Relaxed structures from a DFT study of an N vacancy near the interface of SiO2 on Si3N4

They can include metastable forms and reference structures, such as a clean host or a free molecule. Learned potentials proposed many of the starting structures, and made any amorphous part.

A periodic cell (H22N161O150Si194, net moment 1 μB), relaxed in HSE06:
527
Lattice="11.3 11.3 0 -11.3 11.3 0 0.0291 0.0511 25.4063" pbc="T T T"
O -5.032 10.193 0.142
O 6.278 10.158 0.134
Si -4.467 8.671 0.231
O -2.366 5.941 0.323
N 1.75 6.473 0.292
Si 6.836 8.639 0.266
Si 3.187 9.742 0.28
Si -8.117 9.771 0.313
O -0.855 10.63 0.306
O 10.456 10.622 0.344
N 1.763 17.818 0.345
N -0.619 7.889 0.393
O -2.314 17.219 0.369
N -0.613 19.206 0.444
Si -1.717 2.269 0.695
Si -1.713 13.597 0.689
O 4.964 5.955 0.828
N -7.14 8.41 0.813
N 4.153 8.386 0.835
N 1.629 9.296 0.802
O 4.968 17.256 0.768
O -0.263 2.955 0.94
O -0.267 14.303 0.931
N 1.643 20.611 0.883
N 3.75 11.168 1.043
Si 1.102 13.378 1.048
Si 6.09 16.12 1.048
Si 1.12 2.05 1.071
N -7.559 11.19 1.094
Si -5.207 16.13 1.106
N -3.054 3.116 1.282
Si 5.476 10.938 1.259
Si -5.829 10.958 1.284
N -3.045 14.438 1.292
Si 3.44 15.174 1.309
Si 3.427 3.884 1.403
Si -1.34 6.632 1.359
Si -1.321 17.952 1.414
N -5.079 12.388 1.627
N 6.23 12.367 1.594
O 2.504 2.588 1.704
O 2.507 13.893 1.665
N 5.048 14.841 1.691
N -4.711 8.01 1.816
N -2.079 12.216 1.826
N 9.223 12.2 1.846
N -6.254 14.867 1.774
N -0.159 5.491 1.91
Si 1.458 6.134 1.903
N 6.586 7.993 1.863
Si -0.726 11.169 1.861
Si 10.585 11.164 1.903
N -0.118 16.859 2.003
Si 1.5 17.485 1.966
Si -3.567 12.94 2.074
Si 7.73 12.922 2.077
N 0.643 0.917 2.231
N 0.62 12.237 2.197
N 2.689 16.312 2.323
N 2.659 5.028 2.413
N -4.237 5.307 2.4
Si -6.299 8.467 2.374
Si 4.992 8.456 2.403
N -4.214 16.616 2.447
Si 1.244 9.213 2.494
Si 1.278 20.54 2.582
Si -5.814 13.504 2.744
Si 5.472 13.487 2.689
Si -3.328 3.913 2.796
N -2.201 7.126 2.848
N -0.364 9.802 2.813
N -6.129 10.108 2.803
N 5.166 10.102 2.785
Si 3.713 11.056 2.833
Si -3.288 15.228 2.811
Si -3.951 6.947 2.919
N 1.4 7.547 2.934
H -1.079 9.087 2.898
Si -7.575 11.081 2.893
N -2.179 18.434 2.912
N -0.346 21.106 2.867
Si -3.932 18.25 2.974
H -1.051 20.383 2.953
N 1.455 18.889 3.081
Si -0.392 4.588 3.358
N 2.324 10.218 3.413
N -4.248 13.882 3.42
N 7.014 13.869 3.407
Si -0.346 15.964 3.447
N -8.943 10.235 3.515
H 3.594 18.238 3.468
H 3.502 7.078 3.603
N 4.258 12.6 3.587
N 0.838 3.465 3.748
N -1.861 3.814 3.7
N -6.918 7.527 3.686
N -7.033 12.637 3.654
N 0.844 14.772 3.722
N -1.826 15.18 3.727
Si 0.688 1.732 3.841
N 4.365 7.572 3.778
Si 0.657 13.049 3.804
Si 2.349 15.583 3.826
Si 2.282 4.38 3.954
H -1.601 1.856 4.093
H -1.647 13.071 4.104
N -0.851 1.294 4.463
N -0.237 5.93 4.508
Si -1.711 6.693 4.468
N -0.849 12.579 4.468
Si -1.665 18.036 4.545
Si 1.119 7.008 4.596
N -4.494 7.392 4.56
N 6.806 7.385 4.613
N -0.155 17.329 4.642
N 2.396 17.003 4.72
Si 1.325 18.254 4.724
N 2.302 5.834 4.877
N -9.364 12.486 4.922
N 1.92 12.502 4.851
Si 1.892 10.784 4.991
N 3.408 14.863 4.95
N 3.333 3.63 5.069
N -2.928 5.526 5.06
Si -6.073 7.224 5.147
Si -9.418 10.756 5.108
Si -7.819 13.249 5.128
Si 3.494 13.206 5.055
N -2.867 16.86 5.142
Si 5.239 7.209 5.215
H 7.42 13.75 5.218
H -3.877 13.769 5.189
Si -2.271 4.02 5.433
Si -2.26 15.319 5.451
N 0.385 10.371 5.642
N 0.322 21.728 5.686
N -2.044 7.728 5.821
Si -0.978 11.554 5.773
Si 10.279 11.616 5.793
Si -3.538 6.83 5.894
N 3.269 10.344 5.943
N -3.216 13.997 5.941
Si 3.293 16.308 5.938
Si -3.518 18.154 5.949
N -2.049 19.09 5.863
Si 3.26 5.099 6.05
N 8.084 13.999 5.96
N 4.857 16.973 6.005
N 4.856 5.708 6.099
N -8.239 10.16 6.236
N 1.846 19.012 6.217
N -2.337 10.62 6.26
N 8.926 10.672 6.295
H 5.683 10.763 6.327
H -0.487 5.064 6.356
H -5.761 10.697 6.376
H -0.431 16.287 6.357
N -6.246 8.284 6.547
N -1.145 4.349 6.643
Si 3.535 8.843 6.641
N 4.219 12.933 6.626
N -1.093 15.572 6.633
N 5.125 8.312 6.654
N -7.133 12.865 6.68
Si -7.955 8.539 6.796
Si -1.986 9.019 6.891
Si -7.024 11.156 6.946
Si 4.416 11.261 6.85
Si -1.997 20.381 6.923
N 2.235 8.002 7.043
N -0.57 0.862 7.331
N -0.528 12.062 7.315
N -4.305 6.549 7.376
Si 0.4 10.532 7.351
N 2.27 16.464 7.356
Si 5.791 16.576 7.413
N -4.287 17.855 7.428
Si 0.355 21.95 7.393
N 2.429 5.23 7.54
Si -3.802 13.748 7.528
Si -5.469 16.539 7.474
Si 7.508 13.808 7.559
N -5.204 14.804 7.619
N -3.595 9.127 7.718
Si -3.291 10.853 7.724
N 6.104 14.863 7.661
Si 1.829 18.09 7.735
Si -4.977 8.127 7.834
N 7.715 9.158 7.802
Si 8.006 10.898 7.768
Si 6.357 8.118 7.944
N -0.51 9.191 7.946
N -4.476 12.131 7.89
N 6.827 12.179 7.914
N -0.532 20.587 7.962
N 1.683 11.42 8.087
N -9.667 11.518 8.149
Si -6.606 13.844 8.101
Si 4.712 13.879 8.075
N 0.62 3.184 8.243
Si -1.01 3.839 8.235
N 0.63 14.389 8.245
Si -1.004 15.036 8.217
Si 2.344 6.832 8.252
N 3.164 18.99 8.318
Si 0.545 1.517 8.408
Si 0.586 12.717 8.38
N -2.337 2.749 8.52
N -2.327 13.954 8.472
N 4.27 10.818 8.562
Si 1.971 15.344 8.61
Si 2.001 4.052 8.686
N -7.075 10.849 8.674
N 4.898 16.84 8.828
N -8.014 14.341 8.925
N 3.3 14.398 8.868
N 0.586 18.243 8.938
N 5.096 5.429 8.985
N 0.864 6.941 9.16
N -2.397 11.108 9.165
N 8.895 11.185 9.201
Si -5.612 11.65 9.212
Si 5.691 11.645 9.199
Si 0.342 8.558 9.292
Si 0.254 19.897 9.304
N -5.68 8.136 9.447
Si 2.66 10.927 9.375
Si -8.694 10.966 9.426
Si 4.299 18.311 9.425
N 5.557 8.098 9.511
Si -1.841 12.695 9.546
N -1.005 4.922 9.569
Si 4.319 6.816 9.58
Si 9.429 12.783 9.597
N -1.043 16.106 9.561
H 5.286 16.294 9.587
N -6.158 13.139 9.712
N 5.103 13.125 9.669
H -5.735 16.186 9.699
N 1.833 9.477 9.849
N -0.158 12.489 9.938
N 1.703 20.843 9.86
N -0.185 1.299 9.977
H -1.879 4.967 10.072
H -1.899 16.077 10.093
N 1.721 16.113 10.142
Si 0.258 17.019 10.187
N 1.756 4.739 10.263
Si 0.336 5.718 10.282
N -4.814 10.626 10.277
N 6.468 10.622 10.286
Si -7.69 13.555 10.447
Si 3.587 13.578 10.387
N 2.459 12.253 10.607
Si -3.223 11.144 10.652
Si 8.054 11.186 10.681
N -8.863 12.264 10.679
Si -5.416 9.121 10.828
N -0.308 8.683 10.886
Si 5.872 9.111 10.87
N -2.805 12.836 10.945
N -0.377 19.972 10.896
H -2.425 7.072 11.005
N 8.45 12.883 10.989
N 3.876 17.777 11.017
H -2.481 18.329 11.034
N 3.983 6.35 11.204
Si 0.703 12.103 11.343
Si 2.942 16.303 11.328
Si 0.677 0.851 11.371
Si 2.964 4.933 11.463
Si 1.276 9.161 11.456
Si 1.193 20.502 11.461
N 3.684 14.752 11.689
Si -1.259 7.55 11.761
N -7.587 14.694 11.784
N -0.117 17.534 11.825
Si -1.308 18.824 11.768
N -0.108 6.232 11.897
O -4.235 8.714 11.9
O 7.083 8.732 11.919
N -6.808 9.155 11.901
N 4.505 9.118 11.966
N -2.571 10.719 12.206
N 8.725 10.755 12.226
Si -7.516 7.62 12.303
N 1.041 10.638 12.252
N -10.334 10.665 12.273
Si 3.822 7.571 12.395
N 2.096 7.952 12.415
N 2.058 19.298 12.385
Si -2.174 12.425 12.458
Si 9.104 12.466 12.493
N -0.49 1.579 12.6
N -0.465 12.837 12.565
O 2.248 16.697 12.757
O 2.231 5.35 12.863
O 5.615 16.02 12.923
Si 1.173 17.899 12.917
Si 1.183 6.582 12.979
Si -3.837 9.902 12.98
Si 7.473 9.923 13.003
N -5.178 11.036 13.02
N 6.119 11.038 13.034
O -5.655 15.993 13.018
Si 4.541 14.813 13.237
N -1.66 8.166 13.308
Si -6.659 10.224 13.302
Si 4.651 10.213 13.34
Si -6.727 14.782 13.317
N -1.672 19.445 13.324
H -1.109 8.989 13.521
O -8.007 11.106 13.506
O 3.322 11.122 13.528
H -1.097 20.256 13.526
O -3.21 12.901 13.639
O 5.427 13.522 13.572
N -6.623 7.036 13.737
O 8.06 12.93 13.671
O -5.84 13.5 13.655
N 4.69 7.02 13.841
Si -9.567 10.733 13.789
Si 1.764 10.728 13.788
Si -5.269 5.944 13.898
O -3.816 6.724 13.866
Si 6.531 12.432 13.947
O -3.82 18.032 13.92
Si -4.731 12.401 13.956
Si -5.259 17.231 13.979
Si 0.137 1.863 14.142
Si 0.145 13.146 14.11
O 1.197 3.069 14.225
O 1.192 14.365 14.189
Si -2.861 7.913 14.498
O 0.861 18.171 14.497
Si -2.866 19.228 14.533
O 0.876 6.883 14.552
N -3.71 9.405 14.629
O 0.967 11.842 14.603
O -10.34 11.853 14.621
O 3.608 15.011 14.594
O 3.628 3.692 14.661
O 1.594 9.411 14.671
N 7.601 9.434 14.654
O 1.546 20.711 14.664
N -6.427 9.529 14.883
N 4.884 9.534 14.926
O -1.036 2.12 15.2
Si -6.762 7.902 15.227
O -1.03 13.407 15.165
O -5.079 5.15 15.309
Si 4.555 7.913 15.309
Si 2.258 3.272 15.446
Si 2.254 14.581 15.408
O -5.056 16.457 15.395
Si 1.553 19.309 15.446
Si 1.573 8.025 15.481
O -4.834 11.786 15.464
O 6.418 11.828 15.463
Si -4.984 10.154 15.619
Si 6.322 10.192 15.639
O 3.071 18.912 15.818
O 3.083 7.638 15.896
O -2.168 7.736 15.942
O -2.177 19.056 15.981
O 2.427 13.173 16.246
O -5.643 7.388 16.308
O -8.875 13.16 16.274
O 5.674 7.408 16.393
O 1.552 15.67 16.437
O 1.55 4.358 16.473
Si -4.948 5.96 16.697
Si -1.053 1.976 16.8
O -0.775 5.793 16.84
Si -1.046 13.278 16.768
O -0.769 17.108 16.833
Si -4.935 17.277 16.775
O 0.825 8.264 16.88
O 0.836 19.539 16.867
O -2.539 12.863 17.146
Si -1.985 6.784 17.23
O -5.135 9.939 17.231
O 8.753 12.854 17.171
O 0.088 0.956 17.29
O -3.46 6.09 17.327
O 6.189 9.982 17.251
O 0.095 12.26 17.264
Si -1.973 18.092 17.259
Si 0.225 4.657 17.403
Si -9.607 12.187 17.395
Si 1.7 12.199 17.377
Si 0.232 15.964 17.379
O -3.442 17.398 17.39
O -0.712 3.362 17.513
O -9.331 10.569 17.492
O 1.981 10.581 17.502
O -0.704 14.668 17.47
O 5.483 16.427 17.731
O -5.81 16.45 17.807
Si 1.227 9.258 18.107
Si 1.211 20.549 18.093
O -6.615 14.104 18.398
O 4.69 14.106 18.399
Si -3.315 13.088 18.533
O -1.635 7.518 18.646
Si -5.452 10.767 18.595
Si 5.845 10.785 18.623
Si 7.978 13.102 18.556
O -4.02 14.544 18.6
O 7.283 14.564 18.604
O -0.198 9.702 18.741
O -6.901 11.47 18.739
O -4.441 11.989 18.676
O 6.84 12.018 18.724
O 2.27 12.882 18.733
Si 5.809 15.225 18.742
O -1.611 18.807 18.68
O -0.213 20.995 18.73
O 4.39 11.476 18.762
O -9.03 12.857 18.755
Si -5.489 15.208 18.77
O 0.597 5.071 18.903
O 0.598 16.365 18.885
Si -7.462 12.939 19.14
Si 3.832 12.952 19.143
O 2.102 8.386 19.185
O 2.081 19.702 19.191
Si -1.321 8.847 19.539
Si -1.317 20.148 19.561
O -2.239 12.8 19.693
O 9.053 12.808 19.715
O -2.739 9.576 19.768
O 8.556 9.561 19.794
O -5.263 9.846 19.919
O 6.034 9.848 19.935
O 3.837 6.537 20.219
O -5.547 15.9 20.222
O 5.739 15.958 20.173
O 3.807 17.874 20.207
Si 0.743 4.956 20.502
Si 2.509 7.455 20.468
Si 0.719 16.271 20.49
Si 2.478 18.778 20.479
O 1.845 3.796 20.732
O -7.369 13.393 20.687
O 3.907 13.413 20.688
O 1.821 15.117 20.736
Si -3.931 9.853 20.844
O 1.316 6.429 20.917
Si 7.361 9.844 20.867
O 1.284 17.745 20.908
O -0.702 8.75 21.048
Si 4.835 5.595 21.106
Si 4.819 16.933 21.074
O -0.692 20.066 21.068
Si -2.329 12.3 21.227
Si 8.957 12.299 21.246
O -0.644 4.538 21.287
O -0.674 15.861 21.271
Si 3.132 3.221 21.521
O -3.632 11.336 21.476
O 7.66 11.329 21.496
Si 3.12 14.554 21.514
O -1.058 11.375 21.594
O 10.227 11.378 21.614
O 2.88 8.451 21.7
O 2.836 19.766 21.723
O 3.988 4.521 21.983
O 5.773 6.534 22.002
O -5.553 6.575 21.972
O -4.049 8.733 22.005
O 7.234 8.722 22.028
O -2.353 13.717 22.015
O 8.945 13.716 22.035
O 3.984 15.854 21.952
Si -0.463 9.969 22.121
Si -0.478 21.279 22.153
O 1.117 10.268 22.343
O -10.204 10.294 22.382
Si -1.291 14.874 22.445
Si -1.273 3.557 22.457
O -8.658 13.727 22.816
O 2.64 13.793 22.829
Si -4.527 7.433 22.865
Si 6.779 7.416 22.896
Si 2.179 9.202 22.936
O -0.04 2.687 23.013
Si -9.14 9.228 22.968
O -0.043 14.021 22.989
O -3.26 6.494 23.246
O -3.236 17.811 23.298
O -1.18 9.49 23.482
O -1.204 20.797 23.512
Si 1.393 2.928 23.677
O -2.001 4.349 23.671
O 1.472 4.603 23.715
O 1.251 8.142 23.743
Si 1.376 14.285 23.673
O -2.022 15.643 23.677
O 1.415 15.964 23.736
O 1.235 19.483 23.799
O 3.675 6.543 24.014
O 3.218 9.809 24.035
O 3.636 17.893 24.004
O -8.11 9.852 24.067
Si -3.018 5.375 24.401
N -5.223 7.828 24.383
N 6.083 7.796 24.418
Si -3.002 16.681 24.447
Si 2.529 5.503 24.566
Si 2.499 16.852 24.574
H 9.488 13.131 24.731
H -1.809 13.159 24.726
O 1.481 1.9 24.923
O 1.454 13.232 24.901
O -4.425 4.771 24.983
O -4.416 16.1 25.04
Si -6.629 7.209 25.129
Si -1.375 9.301 25.068
Si -1.379 20.603 25.103
Si 4.673 7.181 25.158
O 3.308 15.58 25.171
O 3.311 4.269 25.254
Si 1.037 7.997 25.333
O -2.897 8.928 25.33
O 8.411 8.898 25.385
Si 1.04 19.335 25.39
